Relaxed structures: P4/nmm LaOF(101) on Pnma CaH2(001)

3 cells of LaOF(101) on 4 of CaH2(001), with [10-1] along [010]; the film is strained by +0.1% and −3.3% in the plane and +1.8% along its normal. The learned potential PET-MAD placed the film on the substrate, for up to three pairs of terminations. DFT then relaxed up to 6 Å on each side of the interface, with the rest of the substrate held and the rest of the film rigid, and the same atoms of each slab alone.

The interface (48 Ca, 36 F, 96 H, 36 La and 36 O atoms), relaxed in r2SCAN+rVV10:
252
Lattice="7.0857 0 0 0 11.7693 0 0 0 53.76" pbc="T T F"
H 2.654 3.159 7.201
H 6.197 3.159 7.201
H 2.654 9.043 7.201
H 6.197 9.043 7.201
H 0.883 0.756 7.66
H 4.425 0.756 7.66
Ca 0.887 4.405 7.688
Ca 4.429 4.405 7.688
H 0.883 6.64 7.66
H 4.425 6.64 7.66
Ca 0.887 10.289 7.688
Ca 4.429 10.289 7.688
H 2.657 5.096 8.82
H 6.2 5.096 8.82
H 2.657 10.98 8.82
H 6.2 10.98 8.82
Ca 2.656 1.442 8.929
Ca 6.198 1.442 8.929
Ca 2.656 7.327 8.929
Ca 6.198 7.327 8.929
H 0.883 3.072 9.527
H 4.426 3.072 9.527
H 0.883 8.957 9.527
H 4.426 8.957 9.527
H 0.887 0.136 10.439
H 4.43 0.136 10.439
H 0.887 6.021 10.439
H 4.43 6.021 10.439
Ca 2.657 4.358 10.896
Ca 6.2 4.358 10.896
Ca 2.657 10.242 10.896
Ca 6.2 10.242 10.896
H 2.657 2.085 11.136
H 6.2 2.085 11.136
H 2.657 7.969 11.136
H 6.2 7.969 11.136
H 0.886 3.787 12.09
H 4.428 3.787 12.09
H 0.886 9.672 12.09
H 4.428 9.672 12.09
Ca 0.886 1.533 12.363
Ca 4.428 1.533 12.363
Ca 0.886 7.417 12.363
Ca 4.428 7.417 12.363
H 2.657 5.726 12.792
H 6.2 5.726 12.792
H 2.657 11.611 12.792
H 6.2 11.611 12.792
H 2.657 2.784 13.796
H 6.2 2.784 13.796
H 2.657 8.668 13.796
H 6.2 8.668 13.796
Ca 0.886 4.475 14.226
Ca 4.428 4.475 14.226
Ca 0.886 10.36 14.226
Ca 4.428 10.36 14.226
H 0.886 0.845 14.498
H 4.428 0.845 14.498
H 0.886 6.73 14.498
H 4.428 6.73 14.498
H 2.657 5.04 15.472
H 6.2 5.04 15.472
H 2.657 10.924 15.472
H 6.2 10.924 15.472
Ca 2.657 1.41 15.744
Ca 6.2 1.41 15.744
Ca 2.657 7.294 15.744
Ca 6.2 7.294 15.744
H 0.886 3.101 16.174
H 4.428 3.101 16.174
H 0.886 8.985 16.174
H 4.428 8.985 16.174
H 0.886 0.158 17.178
H 4.428 0.158 17.178
H 0.886 6.043 17.178
H 4.428 6.043 17.178
Ca 2.657 4.352 17.607
Ca 6.2 4.352 17.607
Ca 2.657 10.237 17.607
Ca 6.2 10.237 17.607
H 2.657 2.097 17.88
H 6.2 2.097 17.88
H 2.657 7.982 17.88
H 6.2 7.982 17.88
H 0.886 3.787 18.854
H 4.428 3.787 18.854
H 0.886 9.672 18.854
H 4.428 9.672 18.854
Ca 0.886 1.533 19.126
Ca 4.428 1.533 19.126
Ca 0.886 7.417 19.126
Ca 4.428 7.417 19.126
H 2.657 5.726 19.555
H 6.2 5.726 19.555
H 2.657 11.611 19.555
H 6.2 11.611 19.555
H 2.657 2.784 20.56
H 6.2 2.784 20.56
H 2.657 8.668 20.56
H 6.2 8.668 20.56
Ca 0.886 4.475 20.989
Ca 4.428 4.475 20.989
Ca 0.886 10.36 20.989
Ca 4.428 10.36 20.989
H 0.887 0.841 21.224
H 4.428 0.843 21.232
H 0.883 6.73 21.243
H 4.435 6.727 21.24
H 2.653 5.005 22.24
H 6.206 5.02 22.231
H 2.667 10.914 22.194
H 6.192 10.889 22.227
Ca 2.653 1.407 22.446
Ca 6.204 1.394 22.443
Ca 2.661 7.268 22.458
Ca 6.201 7.289 22.473
H 0.887 3.098 22.924
H 4.428 8.998 22.933
H 4.429 3.052 22.972
H 0.9 8.95 22.992
H 0.882 0.079 23.734
H 4.444 0.134 23.825
H 4.431 5.99 23.811
H 0.897 6.039 23.859
Ca 2.733 10.229 24.318
Ca 6.265 4.342 24.399
Ca 2.583 4.358 24.432
Ca 6.129 10.274 24.412
H 2.625 2.105 24.573
H 6.228 2.093 24.554
H 2.712 8.008 24.553
H 6.157 8.054 24.593
Ca 0.892 1.19 25.699
Ca 4.427 1.609 25.654
H 0.886 3.48 25.737
H 4.428 3.934 25.665
Ca 4.44 7.149 25.735
Ca 0.898 7.584 25.682
H 0.939 9.991 25.67
H 4.398 9.417 25.829
H 2.875 11.73 26.08
H 6.012 0.142 26.221
H 6.369 5.968 26.163
H 2.518 6.106 26.247
F 4.543 2.352 27.842
O 1.121 8.367 27.815
O 1.1 0.797 27.896
F 4.574 6.745 27.99
O 1.183 4.575 28.297
La 2.147 10.474 28.334
F 4.609 10.462 28.36
La 2.164 6.517 28.828
La 2.127 2.641 28.884
La 6.064 4.615 28.885
La 6.011 0.607 28.956
La 6.026 8.553 29.003
O 0.153 10.458 29.627
F 3.393 0.627 29.739
O 6.996 2.607 29.713
F 3.613 4.558 29.692
O 7.029 6.578 29.724
F 3.393 8.546 29.736
O 5.851 0.623 31.331
O 5.859 4.595 31.328
O 5.852 8.545 31.324
F 2.297 2.646 31.364
F 2.315 6.519 31.364
F 2.317 10.471 31.468
La 6.878 2.626 32.101
La 6.894 6.542 32.109
La 6.952 10.477 32.095
La 3.659 0.629 32.319
La 3.683 4.589 32.337
La 3.653 8.538 32.318
F 1.166 0.664 33.073
O 4.726 2.623 33.078
F 1.166 4.587 33.073
O 4.726 6.546 33.078
F 1.166 8.51 33.073
O 4.726 10.469 33.078
O 3.514 0.664 34.732
F 7.072 2.623 34.74
O 3.514 4.587 34.732
F 7.072 6.546 34.74
O 3.514 8.51 34.732
F 7.072 10.469 34.74
La 4.57 2.632 35.485
La 4.57 6.555 35.485
La 4.57 10.478 35.485
La 1.34 0.654 35.713
La 1.34 4.577 35.713
La 1.34 8.501 35.713
F 5.921 0.664 36.459
O 2.395 2.623 36.464
F 5.921 4.587 36.459
O 2.395 6.546 36.464
F 5.921 8.51 36.459
O 2.395 10.469 36.464
O 1.183 0.664 38.118
F 4.742 2.623 38.126
O 1.183 4.587 38.118
F 4.742 6.546 38.126
O 1.183 8.51 38.118
F 4.742 10.469 38.126
La 2.24 2.632 38.871
La 2.24 6.555 38.871
La 2.24 10.478 38.871
La 6.095 0.654 39.099
La 6.095 4.577 39.099
La 6.095 8.501 39.099
F 3.59 0.664 39.844
O 0.064 2.623 39.849
F 3.59 4.587 39.844
O 0.064 6.546 39.849
F 3.59 8.51 39.844
O 0.064 10.469 39.849
O 5.938 0.664 41.504
F 2.411 2.623 41.511
O 5.938 4.587 41.504
F 2.411 6.546 41.511
O 5.938 8.51 41.504
F 2.411 10.469 41.511
La 6.99 2.624 42.26
La 6.99 6.547 42.26
La 6.99 10.47 42.26
La 3.759 0.66 42.486
La 3.759 4.583 42.486
La 3.759 8.506 42.486
F 1.262 0.663 43.251
O 4.809 2.626 43.252
F 1.262 4.586 43.251
O 4.809 6.549 43.252
F 1.262 8.509 43.251
O 4.809 10.472 43.252
F 0.074 2.625 44.849
F 0.074 6.548 44.849
F 0.074 10.471 44.849
O 3.577 0.664 44.86
O 3.577 4.587 44.86
O 3.577 8.51 44.86
La 4.63 2.625 45.641
La 4.63 6.548 45.641
La 4.63 10.471 45.641
La 1.442 0.666 45.855
La 1.442 4.589 45.855
La 1.442 8.512 45.855
F 6.01 0.666 46.555
O 2.437 2.626 46.587
F 6.01 4.589 46.555
O 2.437 6.549 46.587
F 6.01 8.512 46.555
O 2.437 10.472 46.587

The strained slab of P4/nmm LaOF(101) alone (36 F, 36 La and 36 O atoms), relaxed in r2SCAN+rVV10:
108
Lattice="7.0857 0 0 0 11.7693 0 0 0 32" pbc="T T F"
O 1.169 0.659 6.727
F 4.663 2.621 6.75
O 1.169 4.582 6.727
F 4.663 6.544 6.749
O 1.169 8.505 6.727
F 4.664 10.467 6.749
La 2.157 2.621 7.452
La 2.158 6.545 7.451
La 2.157 10.468 7.451
La 6.046 0.659 7.658
La 6.047 4.582 7.657
La 6.046 8.505 7.658
F 3.52 0.659 8.444
O 0.018 2.621 8.431
F 3.519 4.582 8.444
O 0.017 6.544 8.431
F 3.52 8.506 8.444
O 0.018 10.467 8.431
O 5.868 0.66 10.039
F 2.338 2.621 10.041
O 5.868 4.583 10.039
F 2.338 6.545 10.041
O 5.868 8.506 10.039
F 2.338 10.468 10.041
La 6.924 2.621 10.811
La 6.925 6.544 10.811
La 6.925 10.467 10.811
La 3.686 0.66 11.03
La 3.686 4.583 11.03
La 3.686 8.506 11.031
F 1.183 0.661 11.782
O 4.743 2.62 11.787
F 1.183 4.584 11.782
O 4.743 6.543 11.787
F 1.183 8.508 11.782
O 4.743 10.466 11.787
O 3.531 0.661 13.441
F 0.004 2.62 13.448
O 3.531 4.584 13.441
F 0.004 6.543 13.448
O 3.531 8.507 13.441
F 0.004 10.466 13.448
La 4.588 2.629 14.194
La 4.588 6.552 14.194
La 4.588 10.475 14.194
La 1.357 0.651 14.422
La 1.357 4.574 14.422
La 1.357 8.498 14.422
F 5.938 0.661 15.168
O 2.412 2.62 15.173
F 5.938 4.584 15.168
O 2.412 6.543 15.173
F 5.938 8.508 15.168
O 2.412 10.466 15.173
O 1.201 0.661 16.827
F 4.759 2.62 16.834
O 1.201 4.584 16.827
F 4.759 6.543 16.834
O 1.201 8.507 16.827
F 4.759 10.466 16.834
La 2.257 2.629 17.579
La 2.257 6.552 17.579
La 2.257 10.475 17.579
La 6.112 0.651 17.807
La 6.112 4.574 17.807
La 6.112 8.498 17.807
F 3.607 0.661 18.553
O 0.081 2.62 18.558
F 3.607 4.584 18.553
O 0.081 6.543 18.558
F 3.607 8.508 18.553
O 0.081 10.466 18.558
O 5.955 0.661 20.213
F 2.428 2.62 20.22
O 5.955 4.584 20.213
F 2.428 6.543 20.22
O 5.955 8.507 20.213
F 2.428 10.466 20.22
La 7.007 2.621 20.969
La 7.007 6.544 20.969
La 7.007 10.467 20.969
La 3.776 0.657 21.195
La 3.776 4.58 21.195
La 3.776 8.503 21.195
F 1.279 0.66 21.96
O 4.826 2.623 21.96
F 1.279 4.583 21.96
O 4.826 6.546 21.96
F 1.279 8.507 21.96
O 4.826 10.469 21.96
O 3.594 0.661 23.569
F 0.092 2.622 23.558
O 3.594 4.584 23.569
F 0.092 6.545 23.558
O 3.594 8.507 23.569
F 0.092 10.468 23.558
La 4.647 2.622 24.35
La 4.647 6.545 24.35
La 4.647 10.468 24.35
La 1.459 0.663 24.564
La 1.459 4.587 24.564
La 1.459 8.51 24.564
F 6.027 0.663 25.264
O 2.454 2.623 25.296
F 6.027 4.586 25.264
O 2.454 6.546 25.296
F 6.027 8.509 25.264
O 2.454 10.469 25.296
